Relaxed structures: amorphous Hf93La7 oxynitride with 35% N

A learned potential made each cell by melting and quenching, and DFT then relaxed it at 0 K.

A cell of the glass, with its volume free (Hf36La3N23O42), relaxed in r2SCAN+rVV10:
104
Lattice="10.9392 0 0 0 10.9392 0 0 0 10.9392" pbc="T T T"
N 8.854 9.173 0.004
N 10.438 0.496 0.111
O 3.684 6.949 0.113
O 3.13 9.708 0.074
O 8.35 6.542 0.296
Hf 10.26 2.665 0.52
N 5.805 9.442 0.607
O 7.221 1.199 0.84
O 8.548 3.83 0.759
Hf 10.685 9.473 1.035
O 4.471 0.935 1.111
Hf 4.712 5.26 1.058
O 0.133 4.53 1.221
Hf 2.49 0.83 1.323
Hf 7.376 8.271 1.356
Hf 4.111 8.439 1.393
O 0.892 2.16 1.764
O 5.732 3.672 1.833
O 10.919 7.441 1.758
Hf 9.329 5.559 1.907
O 5.607 6.891 2.034
O 1.23 10.49 2.102
Hf 7.559 2.7 2.307
Hf 5.898 10.878 2.284
O 9.391 1.846 2.478
N 3.187 4.757 2.485
O 9.78 10.034 2.77
O 8.149 6.951 2.89
O 2.905 7.543 2.94
O 4.171 9.901 2.932
O 2.861 2.014 2.978
Hf 1.391 3.812 2.977
N 7.209 9.508 2.951
O 8.288 4.36 3.226
Hf 10.862 0.718 3.33
N 6.221 1.646 3.506
Hf 4.493 3.017 3.493
N 10.844 5.353 3.62
Hf 0.66 7.336 3.786
O 1.486 9.283 4.234
O 0.139 2.653 4.33
Hf 3.5 5.846 4.271
Hf 6.698 6.474 4.258
Hf 8.578 9.541 4.472
Hf 3.491 8.903 4.62
N 5.308 4.679 4.773
O 4.899 7.416 4.795
Hf 9.613 4.161 4.853
N 2.578 3.987 5.022
N 10.164 8.183 5.017
N 10.155 0.025 5.206
O 4.315 1.94 5.348
N 2.041 6.838 5.373
Hf 6.311 1.306 5.523
N 8.118 5.523 5.523
O 7.504 7.984 5.483
O 1.696 0.704 5.572
O 4.861 10.417 5.624
N 8.203 2.631 5.817
Hf 0.65 9.599 6.011
N 7.558 10.704 5.969
Hf 1.278 2.656 6.068
Hf 9.153 7.042 6.416
Hf 4.11 3.691 6.53
O 2.692 9.306 6.477
N 10.855 4.688 6.559
Hf 3.371 0.364 6.738
Hf 9.114 0.887 6.675
Hf 7.094 4.219 6.707
O 5.875 2.567 7.166
Hf 1.38 6.168 7.208
O 10.688 2.127 7.423
O 0.136 7.949 7.421
La 6.288 9.206 7.419
N 2.767 2.28 7.489
O 5.347 5.067 7.521
O 2.836 4.829 7.898
O 1.271 10.505 8.079
N 8.348 7.73 8.167
Hf 10.149 4.006 8.445
N 8.131 4.652 8.448
N 9.506 10.621 8.434
N 4.128 10.291 8.458
O 2.628 7.268 8.622
O 5.706 7.423 8.848
O 0.073 5.771 9.017
Hf 4.306 5.984 9.05
Hf 9.886 8.72 9.015
Hf 2.489 9.231 9.067
O 6.69 0.172 9.216
Hf 0.255 0.991 9.192
Hf 2.734 2.941 9.437
Hf 7.402 6.325 9.465
O 9.072 2.166 9.619
O 4.608 2.136 9.749
N 0.606 3.077 9.786
La 6.721 3.015 9.883
Hf 4.901 0.093 10.178
O 0.686 8.637 10.246
Hf 8.406 0.168 10.343
O 2.209 1.102 10.255
N 5.847 5.183 10.28
O 3.236 4.615 10.482
La 1.327 6.183 10.912

A cell of the glass, with its volume free (Hf36La2N22O42), relaxed in r2SCAN+rVV10:
102
Lattice="10.9543 0 0 0 10.9543 0 0 0 10.9543" pbc="T T T"
O 6.299 9.259 0.022
O 3.989 9.715 0.295
O 1.499 1.972 0.493
Hf 7.709 7.921 0.639
O 9.754 0.964 0.828
Hf 1.687 4.012 0.832
N 3.782 4.128 0.788
O 2.564 7.647 0.969
O 3.847 1.172 1.099
N 10.909 7.889 1.136
Hf 5.519 0.001 1.165
Hf 10.19 9.982 1.173
N 1.428 10.386 1.308
N 8.487 5.926 1.388
La 8.189 2.507 1.67
Hf 4.517 8.047 1.694
O 6.316 4.08 1.998
O 8.243 9.386 2.041
O 0.742 5.067 2.229
Hf 4.511 2.993 2.339
N 6.316 7.282 2.323
Hf 10.295 6.429 2.381
Hf 2.027 1.12 2.5
O 6.132 1.429 2.549
Hf 1.548 8.537 2.538
O 2.309 3.15 2.661
N 5.319 9.708 2.91
Hf 7.182 5.633 2.995
O 10.543 9.726 3.165
O 3.411 7.552 3.31
O 9.512 2.947 3.601
Hf 7.226 8.704 3.676
N 3.698 1.286 3.778
O 4.497 4.196 3.908
N 0.623 7.158 3.906
N 8.65 7.004 3.977
O 2.159 9.806 4.146
O 0.868 1.209 4.201
Hf 5.497 0.393 4.313
La 2.298 5.109 4.428
O 6.986 4.815 4.901
Hf 3.892 8.707 4.947
Hf 0.244 10.25 4.927
O 5.816 7.94 5.214
N 7.256 10.14 5.231
Hf 10.437 2.841 5.294
Hf 10.185 7.055 5.322
O 6.469 1.83 5.351
Hf 2.61 1.135 5.523
Hf 5.41 3.686 5.663
N 10.304 4.978 5.831
O 1.651 2.965 5.902
O 9.959 0.681 5.966
N 4.296 10.545 5.985
O 10.523 8.851 6.194
N 3.845 4.766 6.308
N 2.832 7.709 6.297
Hf 7.954 0.761 6.388
O 8.717 2.821 6.427
Hf 8.293 4.961 6.449
O 4.075 2.166 6.664
N 1.411 10.8 6.744
Hf 6.842 8.611 6.864
O 8.314 7.081 6.974
O 6.597 4.051 7.343
Hf 3.689 6.274 7.573
O 1.804 5.348 7.715
Hf 2.089 9.047 7.657
N 8.497 9.813 7.725
Hf 4.678 0.532 7.841
Hf 2.807 3.395 7.846
O 5.41 7.443 7.949
Hf 10.572 10.749 7.926
O 6.619 1.248 7.994
O 9.021 4.523 8.386
O 5.995 9.857 8.464
Hf 7.685 2.922 8.649
N 0.964 2.905 8.682
Hf 0.206 4.737 8.695
N 0.384 8.709 8.739
Hf 9.344 8.063 8.75
O 3.453 10.089 8.832
N 9.158 1.258 8.863
O 4.126 4.676 8.967
O 3.532 1.659 9.112
O 2.939 7.641 9.149
O 0.798 0.219 9.549
O 10.314 6.461 9.626
Hf 4.799 8.559 9.583
Hf 7.735 10.693 9.556
O 7.808 6.993 9.788
Hf 10.729 1.976 10.167
N 7.076 3.913 10.3
O 1.525 5.422 10.315
Hf 8.717 5.182 10.443
Hf 1.197 7.376 10.398
N 8.991 9.307 10.421
Hf 2.572 0.284 10.557
Hf 5.193 4.889 10.607
N 10.249 3.845 10.815
O 6.841 0.958 10.929
O 5.085 6.93 10.877

A cell of the glass, with its volume free (Hf36La3N23O42), relaxed in r2SCAN+rVV10:
104
Lattice="11.0883 0 0 0 11.0883 0 0 0 11.0883" pbc="T T T"
O 2.042 1.016 0.149
O 4.647 7.801 0.111
O 5.667 0.292 0.336
N 8.448 0.436 0.335
Hf 3.259 6.292 0.417
O 6.989 2.846 0.541
O 11.086 9.925 0.602
La 0.672 3.056 0.676
Hf 7.547 7.345 0.762
N 2.039 7.942 0.95
Hf 5.524 4.098 1.111
Hf 0.128 7.269 1.212
O 9.314 7.885 1.312
O 4.306 2.204 1.384
Hf 5.378 9.378 1.467
O 3.377 10.309 1.524
O 6.569 5.76 1.655
Hf 6.712 1.401 1.969
O 0.476 5.539 1.976
O 4.042 5.273 2.11
La 9.546 10.086 2.505
O 1.912 3.323 2.644
N 6.85 8.362 2.626
O 4.248 8.058 2.666
O 10.139 3.241 2.786
Hf 3.711 0.814 2.945
O 0.281 8.459 2.972
Hf 2.369 8.775 3.037
N 5.538 0.037 3.115
N 6.095 3.058 3.164
Hf 5.589 6.66 3.251
O 8.099 0.91 3.369
Hf 3.468 3.864 3.746
Hf 0.419 4.45 3.696
O 10.843 0.509 3.761
O 2.339 10.676 3.875
Hf 9.649 2.081 4.329
N 7.425 6.138 4.517
O 4.865 5.212 4.611
N 3.371 2.032 4.708
N 2.153 7.721 4.704
Hf 7.509 8.22 4.75
O 9.507 9.052 4.729
Hf 6.614 4.103 4.852
O 2.181 4.751 4.926
Hf 6.627 0.708 5.023
Hf 0.185 7.742 5.03
Hf 1.295 0.939 5.112
N 10.666 5.781 5.108
O 5.434 7.958 5.117
N 0.34 2.784 5.175
O 8.58 3.602 5.29
N 7.19 10.004 5.802
O 8.556 1.044 6.011
O 4.854 0.204 6.108
N 6.133 2.439 6.174
Hf 8.792 5.867 6.169
La 3.616 6.521 6.194
N 0 0.023 6.601
Hf 5.26 9.432 6.551
Hf 9.251 10.029 6.59
Hf 4.088 1.978 6.76
Hf 0.466 4.254 6.767
N 8.347 7.771 6.799
O 2.394 0.661 6.959
O 7.242 4.754 6.997
N 0.241 8.343 7.066
Hf 7.988 2.715 7.269
N 3.437 8.826 7.269
O 10.058 2.861 7.525
O 1.857 5.608 7.545
O 4.508 4.47 7.566
Hf 1.618 9.832 7.565
N 10.271 5.57 7.867
N 1.703 3.085 8.01
Hf 0.415 1.53 8.14
N 5.598 7.154 8.181
Hf 0.775 6.983 8.528
O 5.959 9.736 8.474
Hf 7.384 8.087 8.632
O 8.786 9.937 8.743
Hf 6.096 5.217 8.761
O 7.585 1.393 8.855
O 4.083 2.141 8.947
Hf 3.047 4.339 8.985
O 7.892 3.894 9.131
Hf 4.109 8.326 9.19
O 0.84 10.793 9.221
O 3.049 6.519 9.441
O 1.837 8.629 9.367
Hf 9.383 5.363 9.657
N 7.723 6.492 9.879
O 3.702 10.338 9.938
N 10.454 1.638 9.965
Hf 6.957 10.811 9.99
Hf 10.032 10.797 10.225
O 10.833 6.744 10.304
Hf 8.585 2.422 10.427
N 4.863 4.709 10.387
Hf 3.903 1.163 10.648
O 2.139 4.586 10.835
N 6.92 9.011 10.909
Hf 1.941 9.912 11.002
O 9.703 4.018 11.078

A cell of the glass, with its volume free (Hf36La3N23O42), relaxed in r2SCAN+rVV10:
104
Lattice="11.0925 0 0 0 11.0925 0 0 0 11.0925" pbc="T T T"
O 1.715 8.588 0.074
O 5.183 4.504 0.204
La 4.21 9.841 0.183
Hf 10.652 0.824 0.301
N 7.079 1.75 0.637
Hf 10.55 4.528 0.679
Hf 2.103 2.79 0.801
O 0.166 6.409 0.839
Hf 10.796 8.678 0.828
Hf 5.093 2.452 0.946
Hf 7.694 10.889 1.026
O 6.701 6.628 1.304
N 6.415 9.35 1.289
O 4.072 0.836 1.464
N 9.661 10.35 1.47
N 3.256 6.46 1.675
O 9.756 2.047 1.779
N 8.834 4.677 1.787
O 1.145 1.228 1.888
Hf 5.224 5.321 2.106
N 3.508 3.576 2.194
O 0.774 3.915 2.216
Hf 8.008 2.893 2.359
O 6.087 3.466 2.487
O 9.607 7.997 2.547
O 3.881 9.496 2.478
O 1.068 8.584 2.606
Hf 8.217 6.411 2.742
N 7.531 0.01 3.139
Hf 3.019 7.814 3.162
Hf 5.999 9.709 3.34
La 2.917 0.39 3.419
Hf 2.387 4.764 3.364
Hf 10.988 2.215 3.459
Hf 9.16 9.964 3.47
O 6.702 5.659 3.734
O 4.295 6.137 3.844
O 10.52 0.275 3.926
Hf 11.063 7.592 3.982
O 9.061 2.724 4.247
O 9.701 6.073 4.277
O 1.686 6.598 4.288
N 7.366 8.316 4.311
O 5.073 0.233 4.371
O 4.561 8.565 4.601
O 0.549 3.832 4.686
O 2.111 9.801 5.033
O 1.325 1.478 5.059
O 3.224 4.131 5.1
Hf 5.781 6.974 5.079
N 10.219 8.957 5.228
Hf 0.246 10.766 5.77
Hf 10.159 4.872 5.888
Hf 8.36 1.963 6.125
N 6.368 2.863 6.131
Hf 5.385 0.998 6.165
Hf 1.793 3.203 6.268
Hf 8.575 8.075 6.281
Hf 3.464 8.969 6.292
O 6.42 5.623 6.436
Hf 4.811 4.131 6.48
N 9.708 0.529 6.636
O 3.745 2.119 6.602
N 4.084 6.884 6.692
O 0.792 5.057 6.884
N 9.171 6.271 7.048
O 6.57 8.295 7.025
N 9.227 3.512 7.103
N 4.481 10.475 7.178
O 1.863 8.261 7.292
N 7.136 0.566 7.474
Hf 2.3 6.313 7.702
O 3.031 4.232 7.77
O 0.635 10.533 7.782
O 0.935 2.349 7.881
Hf 7.59 4.763 7.941
O 9.272 8.716 8.083
O 5.428 4.679 8.407
Hf 5.458 6.889 8.377
Hf 6.126 10.015 8.357
Hf 9.655 10.691 8.536
La 2.958 1.054 8.633
Hf 10.416 2.944 8.94
Hf 9.603 6.811 9.085
Hf 1.26 9.101 9.136
N 7.451 6.445 9.233
O 0.636 7.047 9.181
O 7.453 3.316 9.257
N 3.438 6.477 9.43
O 2.901 10.084 9.399
Hf 7.252 1.449 9.575
O 5.407 0.386 9.698
N 9.388 1.318 9.692
O 9.961 4.841 9.733
N 5.544 8.462 9.68
Hf 3.875 4.391 9.777
O 7.796 10.261 9.957
N 10.945 10.152 10.259
N 3.574 2.455 10.445
N 0.292 2.717 10.77
O 9.218 7.83 10.849
O 2.062 4.604 10.876
Hf 7.14 7.93 10.857
Hf 2.093 6.593 11.082

A cell of the glass, with its volume free (Hf36La2N22O42), relaxed in r2SCAN+rVV10:
102
Lattice="10.9916 0 0 0 10.9916 0 0 0 10.9916" pbc="T T T"
N 2.663 2.337 0.17
Hf 4.765 8.694 0.192
O 5.963 1.583 0.328
N 1.063 7.62 0.491
Hf 9.78 1.085 0.583
Hf 7.047 3.416 0.717
O 6.665 7.726 0.919
O 8.815 10.29 0.882
O 9.831 5.205 0.951
Hf 10.716 9.166 1.037
Hf 2.576 6.351 1.079
O 6.013 10.169 1.057
N 0.592 0.335 1.195
O 3.479 0.24 1.332
O 6.972 5.143 1.529
N 8.919 2.511 1.792
Hf 2.004 1.72 2.142
O 3.999 7.871 2.076
Hf 5.266 0.758 2.163
O 9.151 8.07 2.249
Hf 7.503 9.166 2.253
Hf 5.689 6.192 2.461
O 6.197 2.591 2.639
O 3.717 5.277 2.566
Hf 10.191 4.289 2.687
O 1.038 3.344 2.799
O 0.071 9.21 3.031
O 7.217 0.064 3.081
O 3.785 1.933 3.34
O 0.592 5.975 3.289
O 6.254 7.949 3.541
O 1.745 0.222 3.579
O 8.886 5.713 3.576
Hf 8.167 1.784 3.684
O 4.721 10.486 3.676
Hf 10.153 7.388 3.935
Hf 4.358 8.511 3.955
O 6.062 5.056 4.069
Hf 5.093 3.292 4.314
Hf 2.333 5.36 4.315
N 9.516 3.316 4.423
Hf 0.299 10.329 4.697
Hf 3.3 0.429 4.825
N 9.603 0.561 4.801
N 3.38 6.974 4.822
Hf 7.983 4.665 5.139
O 8.721 8.72 5.125
N 6.893 2.772 5.184
O 0.614 8.306 5.183
O 3.298 3.893 5.315
O 3.378 9.507 5.555
O 9.721 6.272 5.822
Hf 10.433 2.313 5.936
N 1.385 1.009 5.991
N 4.352 1.638 6.12
O 1.398 5.8 6.107
Hf 2.159 7.748 6.355
Hf 8.66 10.402 6.41
O 6.817 0.049 6.501
N 6.931 5.884 6.583
Hf 8.244 7.363 6.683
O 10.609 9.754 6.889
Hf 6.143 1.89 6.969
Hf 2.568 2.563 6.96
N 8.928 3.725 7.129
N 0.686 3.376 7.314
Hf 10.787 5.376 7.388
O 9.797 1.062 7.512
O 2.021 9.481 7.657
Hf 0.854 0.108 7.91
O 3.537 7.604 7.893
La 4.454 10.04 7.892
N 8.285 9.011 8.032
O 5.847 3.595 8.096
Hf 7.554 4.863 8.294
N 9.027 6.475 8.489
N 0.692 7.034 8.456
La 4.489 5.695 8.649
Hf 10.248 8.582 8.629
N 2.448 1.217 8.69
O 3.202 3.717 8.681
N 5.597 0.953 8.844
Hf 9.504 2.656 8.853
O 10.66 4.427 9.341
Hf 2.156 8.212 9.526
O 6.52 6.12 9.569
N 6.102 9.132 9.614
Hf 1.486 3.344 9.765
N 0.482 9.904 9.764
O 8.534 1.064 9.878
Hf 4.501 2.438 9.883
O 8.087 3.639 9.94
Hf 7.567 7.726 9.891
O 0.012 1.931 10.059
N 3.416 9.739 10.086
Hf 6.804 0.055 10.174
Hf 10.714 6.131 10.53
N 3.676 6.978 10.55
O 9.559 7.991 10.573
Hf 2.141 0.254 10.651
O 5.288 3.984 10.755
O 1.557 5.014 10.943

A cell of the glass, with its volume free (Hf33La3N21O39), relaxed in r2SCAN+rVV10:
96
Lattice="10.761 0 0 0 10.761 0 0 0 10.761" pbc="T T T"
Hf 9.375 4.087 0.19
Hf 6.096 0.24 0.262
Hf 0.573 6.529 0.763
O 5.492 6.181 0.886
N 7.874 10.313 1.049
N 10.497 10.701 0.989
N 2.553 5.889 1.179
O 1.937 1.84 1.268
O 1.42 8.367 1.255
O 9.25 2.228 1.44
N 0.065 4.601 1.696
La 3.696 8.142 1.698
O 6.13 1.801 1.846
O 7.481 7.874 1.759
Hf 9.391 9.057 1.787
O 5.144 10.061 1.859
Hf 2.061 3.98 1.955
O 9.864 7.041 2.029
O 8.069 4.536 2.098
Hf 0.163 1.392 2.377
O 3.891 3.353 2.499
Hf 6.502 6.273 2.692
Hf 7.666 2.506 2.767
La 3.733 0.887 2.896
Hf 6.716 9.502 3.113
Hf 9.677 5.448 3.228
N 5.459 7.797 3.532
O 1.434 2.564 3.561
O 3.062 9.23 3.686
O 0.315 10.537 3.666
O 7.512 0.686 3.794
O 9.652 1.995 3.949
O 5.544 5.002 3.93
N 8.657 9.09 3.926
O 2.385 5.102 3.98
O 7.968 6.185 4.179
N 0.194 7.345 4.401
Hf 3.932 3.885 4.46
O 7.151 3.117 4.722
O 5.543 10.169 4.748
N 4.397 1.886 4.795
Hf 1.348 9.118 4.79
Hf 9.243 0.116 4.978
N 10.421 4.744 4.979
Hf 4.46 8.462 5.245
Hf 0.318 2.878 5.309
Hf 6.296 1.337 5.413
Hf 9.258 7.682 5.424
Hf 1.286 5.946 5.462
Hf 6.748 5.002 5.684
O 2.588 7.652 5.759
O 2.252 3.056 6.015
N 2.344 10.649 6.046
O 5.312 6.717 6.227
O 4.898 4.167 6.306
N 10.349 9.424 6.262
O 7.73 0.119 6.362
O 10.394 1.295 6.353
Hf 3.438 1.509 6.565
O 8.041 6.299 6.608
O 4.73 9.255 7.205
N 10.452 6.888 7.308
Hf 0.809 0.009 7.361
N 5.436 1.35 7.353
O 10.476 3.697 7.37
O 7.454 3.914 7.405
N 2.217 5.294 7.403
Hf 4.232 5.641 7.542
Hf 9.176 5.185 7.844
Hf 6.515 10.222 7.949
O 7.868 8.646 8.162
O 2.107 1.672 8.421
Hf 9.823 8.658 8.366
Hf 1.375 6.777 8.51
N 1.498 8.926 8.527
Hf 1.128 3.663 8.748
Hf 6.403 2.692 8.791
Hf 3.727 8.984 8.929
O 5.086 4.471 9.009
O 10.269 10.661 9.064
N 7.311 0.745 9.305
N 3.639 6.915 9.261
N 0.372 5.358 9.694
O 8.444 5.507 9.705
N 5.591 9.345 9.783
O 10.525 2.667 9.972
O 4.933 1.884 10.183
O 7.866 2.949 10.214
La 7.172 7.539 10.232
Hf 2.997 1.581 10.272
N 10.086 8.121 10.347
Hf 9.061 0.999 10.434
O 2.662 3.686 10.373
Hf 0.965 9.637 10.532
N 2.977 10.315 10.499
Hf 3.993 5.33 10.6
